Relaxed structures from a DFT study of cyclo[C(CH2CH3)CH2CH2CH2CH2] adsorbed on Si-terminated IrSi(011) (axes b < a < c)

They can include metastable forms and reference structures, such as a clean host or a free molecule. Learned potentials proposed many of the starting structures, and made any amorphous part.

A slab (C7H13Ir48Si48), relaxed in rev-vdW-DF2 with the first 48 atoms held:
116
Lattice="13.176 0 0 -5.5698 11.9409 0 0 0 25" pbc="T T F"
Si 6.923 2.416 6
Si -0.296 2.818 6
Si 2.237 5.401 6
Si 8.194 5.803 6
Si -2.449 8.386 6
Si 3.507 8.788 6
Si 6.04 11.371 6
Si -1.179 11.774 6
Ir 0.398 0.6 6.788
Ir 4.62 2.107 6.788
Ir 8.888 3.585 6.788
Ir -0.066 5.092 6.788
Ir 4.201 6.571 6.788
Ir 8.423 8.078 6.788
Ir -0.485 9.556 6.788
Ir 3.737 11.063 6.788
Ir 6.696 0.194 7.05
Ir 10.963 1.672 7.05
Ir 2.009 3.179 7.05
Ir 6.277 4.657 7.05
Ir -2.677 6.164 7.05
Ir 1.59 7.643 7.05
Ir 5.812 9.15 7.05
Ir -3.096 10.628 7.05
Si 2.703 0.961 7.837
Si 8.66 1.364 7.837
Si 11.193 3.947 7.837
Si 3.973 4.349 7.837
Si 6.506 6.932 7.837
Si -0.713 7.334 7.837
Si 1.82 9.917 7.837
Si 7.777 10.319 7.837
Si 12.434 0.724 8.916
Si 5.215 1.126 8.916
Si 7.747 3.709 8.916
Si 0.528 4.111 8.916
Si 3.061 6.694 8.916
Si 9.018 7.096 8.916
Si -1.625 9.68 8.916
Si 4.331 10.082 8.916
Ir 10.131 0.415 9.704
Ir 1.222 1.894 9.704
Ir 5.444 3.401 9.704
Ir 9.712 4.879 9.704
Ir 0.758 6.386 9.704
Ir 5.025 7.864 9.704
Ir -3.929 9.371 9.704
Ir 0.339 10.849 9.704
Ir 7.517 1.498 9.903
Ir -1.374 2.975 9.89
Ir 2.837 4.489 9.913
Ir 7.115 5.961 9.908
Ir -1.848 7.473 9.914
Ir 2.424 8.941 9.905
Ir 6.638 10.463 9.905
Ir -2.26 11.933 9.912
Si 3.509 2.274 10.746
Si 9.503 2.649 10.722
Si -1.176 5.253 10.746
Si 4.818 5.638 10.742
Si 7.32 8.243 10.734
Si 0.128 8.625 10.746
Si 2.64 11.227 10.742
Si -4.559 11.609 10.738
Si 0.115 2.155 11.874
Si 6.135 2.493 11.873
Si 8.604 5.123 11.887
Si 1.455 5.491 11.885
Si 3.907 8.116 11.878
Si -3.225 8.469 11.883
Si -0.772 11.112 11.883
Si 5.208 11.483 11.922
Ir 10.981 1.87 12.521
Ir 6.875 0.283 12.558
Ir 2.164 3.278 12.603
Ir 6.295 4.84 12.577
Ir -2.528 6.252 12.601
Ir 1.602 7.833 12.588
Ir 5.968 9.246 12.559
Ir -3.082 10.817 12.585
Ir 4.203 1.354 12.809
Ir 8.366 2.85 12.764
Ir -0.482 4.34 12.81
Ir 3.691 5.878 12.806
Ir 8.006 7.32 12.799
Ir -0.999 8.868 12.811
Ir 3.322 10.304 12.783
Ir 7.477 11.845 12.794
Si 1.856 1.061 13.414
Si 4.42 3.639 13.413
Si 10.351 4.013 13.405
Si -0.274 6.623 13.41
Si 5.673 7.038 13.406
Si 8.215 9.608 13.397
Si 0.982 10.035 13.407
Si 9.104 0.653 13.689
H 5.845 11.844 14.973
H 7.569 2.771 15.14
H 3.497 9.751 15.069
C 9.378 0.546 15.622
H 9.994 2.617 15.845
H 1.833 11.457 15.786
C 5.226 11.876 15.89
H 5.721 9.726 16.03
C 3.556 10.115 16.125
C 7.857 2.566 16.192
C 2.836 11.453 16.245
C 9.241 1.931 16.277
C 5.012 10.454 16.455
H 11.349 0.577 16.595
H 7.078 1.915 16.616
H 7.829 3.53 16.721
H 3.124 9.318 16.75
H 9.525 1.814 17.341
H 2.697 11.701 17.315
H 5.153 10.45 17.548

A slab (C7H13Ir48Si48), relaxed in rev-vdW-DF2 with the first 48 atoms held:
116
Lattice="13.176 0 0 -5.5698 11.9409 0 0 0 25" pbc="T T F"
Si 6.923 2.416 6
Si -0.296 2.818 6
Si 2.237 5.401 6
Si 8.194 5.803 6
Si -2.449 8.386 6
Si 3.507 8.788 6
Si 6.04 11.371 6
Si -1.179 11.774 6
Ir 0.398 0.6 6.788
Ir 4.62 2.107 6.788
Ir 8.888 3.585 6.788
Ir -0.066 5.092 6.788
Ir 4.201 6.571 6.788
Ir 8.423 8.078 6.788
Ir -0.485 9.556 6.788
Ir 3.737 11.063 6.788
Ir 6.696 0.194 7.05
Ir 10.963 1.672 7.05
Ir 2.009 3.179 7.05
Ir 6.277 4.657 7.05
Ir -2.677 6.164 7.05
Ir 1.59 7.643 7.05
Ir 5.812 9.15 7.05
Ir -3.096 10.628 7.05
Si 2.703 0.961 7.837
Si 8.66 1.364 7.837
Si 11.193 3.947 7.837
Si 3.973 4.349 7.837
Si 6.506 6.932 7.837
Si -0.713 7.334 7.837
Si 1.82 9.917 7.837
Si 7.777 10.319 7.837
Si 12.434 0.724 8.916
Si 5.215 1.126 8.916
Si 7.747 3.709 8.916
Si 0.528 4.111 8.916
Si 3.061 6.694 8.916
Si 9.018 7.096 8.916
Si -1.625 9.68 8.916
Si 4.331 10.082 8.916
Ir 10.131 0.415 9.704
Ir 1.222 1.894 9.704
Ir 5.444 3.401 9.704
Ir 9.712 4.879 9.704
Ir 0.758 6.386 9.704
Ir 5.025 7.864 9.704
Ir -3.929 9.371 9.704
Ir 0.339 10.849 9.704
Ir 7.517 1.498 9.904
Ir -1.374 2.975 9.89
Ir 2.837 4.489 9.913
Ir 7.115 5.961 9.908
Ir -1.848 7.473 9.914
Ir 2.424 8.941 9.905
Ir 6.639 10.463 9.905
Ir -2.26 11.933 9.912
Si 3.509 2.274 10.746
Si 9.503 2.649 10.722
Si -1.176 5.253 10.747
Si 4.818 5.638 10.742
Si 7.32 8.243 10.733
Si 0.128 8.625 10.747
Si 2.64 11.227 10.743
Si -4.558 11.609 10.738
Si 0.116 2.155 11.874
Si 6.136 2.493 11.874
Si 8.605 5.123 11.887
Si 1.455 5.492 11.885
Si 3.907 8.116 11.878
Si -3.224 8.47 11.883
Si -0.771 11.112 11.884
Si 5.209 11.483 11.922
Ir 10.982 1.871 12.52
Ir 6.876 0.283 12.56
Ir 2.165 3.279 12.604
Ir 6.296 4.84 12.577
Ir -2.527 6.252 12.602
Ir 1.603 7.834 12.59
Ir 5.97 9.246 12.558
Ir -3.081 10.817 12.585
Ir 4.203 1.355 12.809
Ir 8.367 2.85 12.764
Ir -0.482 4.34 12.81
Ir 3.692 5.878 12.807
Ir 8.007 7.32 12.799
Ir -0.998 8.868 12.812
Ir 3.324 10.305 12.784
Ir 7.478 11.846 12.794
Si 1.857 1.061 13.414
Si 4.42 3.639 13.413
Si 10.351 4.013 13.406
Si -0.274 6.623 13.41
Si 5.674 7.038 13.405
Si 8.216 9.608 13.396
Si 0.984 10.035 13.41
Si 9.105 0.653 13.69
H 5.864 11.887 14.968
H 7.546 2.749 15.144
H 3.547 9.748 15.065
C 9.386 0.547 15.622
H 9.969 2.627 15.849
H 1.86 11.424 15.796
C 5.245 11.902 15.885
H 5.778 9.76 16.009
C 3.608 10.111 16.121
C 7.834 2.542 16.195
C 2.866 11.436 16.249
C 9.227 1.929 16.28
C 5.06 10.473 16.443
H 11.357 0.61 16.593
H 7.064 1.875 16.613
H 7.788 3.502 16.73
H 3.193 9.306 16.747
H 9.512 1.815 17.343
H 2.73 11.679 17.32
H 5.208 10.466 17.535

A slab (C7H13Ir48Si48), relaxed in rev-vdW-DF2 with the first 48 atoms held:
116
Lattice="13.176 0 0 -5.5698 11.9409 0 0 0 25" pbc="T T F"
Si 6.923 2.416 6
Si -0.296 2.818 6
Si 2.237 5.401 6
Si 8.194 5.803 6
Si -2.449 8.386 6
Si 3.507 8.788 6
Si 6.04 11.371 6
Si -1.179 11.774 6
Ir 0.398 0.6 6.788
Ir 4.62 2.107 6.788
Ir 8.888 3.585 6.788
Ir -0.066 5.092 6.788
Ir 4.201 6.571 6.788
Ir 8.423 8.078 6.788
Ir -0.485 9.556 6.788
Ir 3.737 11.063 6.788
Ir 6.696 0.194 7.05
Ir 10.963 1.672 7.05
Ir 2.009 3.179 7.05
Ir 6.277 4.657 7.05
Ir -2.677 6.164 7.05
Ir 1.59 7.643 7.05
Ir 5.812 9.15 7.05
Ir -3.096 10.628 7.05
Si 2.703 0.961 7.837
Si 8.66 1.364 7.837
Si 11.193 3.947 7.837
Si 3.973 4.349 7.837
Si 6.506 6.932 7.837
Si -0.713 7.334 7.837
Si 1.82 9.917 7.837
Si 7.777 10.319 7.837
Si 12.434 0.724 8.916
Si 5.215 1.126 8.916
Si 7.747 3.709 8.916
Si 0.528 4.111 8.916
Si 3.061 6.694 8.916
Si 9.018 7.096 8.916
Si -1.625 9.68 8.916
Si 4.331 10.082 8.916
Ir 10.131 0.415 9.704
Ir 1.222 1.894 9.704
Ir 5.444 3.401 9.704
Ir 9.712 4.879 9.704
Ir 0.758 6.386 9.704
Ir 5.025 7.864 9.704
Ir -3.929 9.371 9.704
Ir 0.339 10.849 9.704
Ir 7.515 1.498 9.895
Ir -1.376 2.975 9.897
Ir 2.837 4.49 9.911
Ir 7.114 5.961 9.909
Ir -1.847 7.475 9.914
Ir 2.422 8.939 9.905
Ir 6.64 10.466 9.901
Ir -2.261 11.932 9.911
Si 3.509 2.274 10.743
Si 9.502 2.643 10.732
Si -1.176 5.256 10.745
Si 4.817 5.637 10.743
Si 7.323 8.244 10.73
Si 2.641 11.226 10.734
Si -4.56 11.61 10.742
Si 0.129 8.624 10.754
Si 0.109 2.155 11.877
Si 6.138 2.5 11.872
Si 8.606 5.127 11.885
Si 1.457 5.5 11.885
Si 3.903 8.119 11.877
Si -3.221 8.475 11.884
Si -0.773 11.112 11.884
Si 5.206 11.49 11.93
Ir 6.87 0.287 12.536
Ir 10.979 1.865 12.548
Ir 5.972 9.249 12.541
Ir 2.164 3.281 12.596
Ir 6.297 4.843 12.579
Ir -2.525 6.258 12.601
Ir 1.605 7.838 12.603
Ir -3.082 10.821 12.587
Ir 4.202 1.359 12.807
Ir 8.368 2.857 12.772
Ir -0.479 4.344 12.807
Ir 3.693 5.881 12.81
Ir 8.008 7.325 12.799
Ir -0.995 8.876 12.819
Ir 3.318 10.311 12.777
Ir 7.476 11.847 12.802
Si 1.857 1.065 13.414
Si 4.419 3.642 13.412
Si 10.359 4.021 13.397
Si -0.273 6.626 13.413
Si 5.678 7.04 13.397
Si 8.214 9.612 13.399
Si 0.99 10.042 13.423
Si 9.084 0.651 13.702
H 4.104 9.784 15.048
H 7.859 3.114 15.126
H 6.286 1.444 15.44
H 5.693 11.79 15.437
C 9.218 0.582 15.658
H 10.172 2.596 15.71
H 1.798 11.28 15.797
C 4.476 10.101 16.044
C 7.992 2.641 16.127
C 4.805 11.59 16.069
C 9.386 2.01 16.218
C 7.864 0.191 16.294
C 6.997 1.466 16.284
H 5.37 9.493 16.252
H 3.702 9.839 16.78
H 7.841 3.448 16.859
H 5.105 11.868 17.098
H 6.4 1.548 17.204
H 9.696 1.923 17.277
H 2.494 11.815 17.335
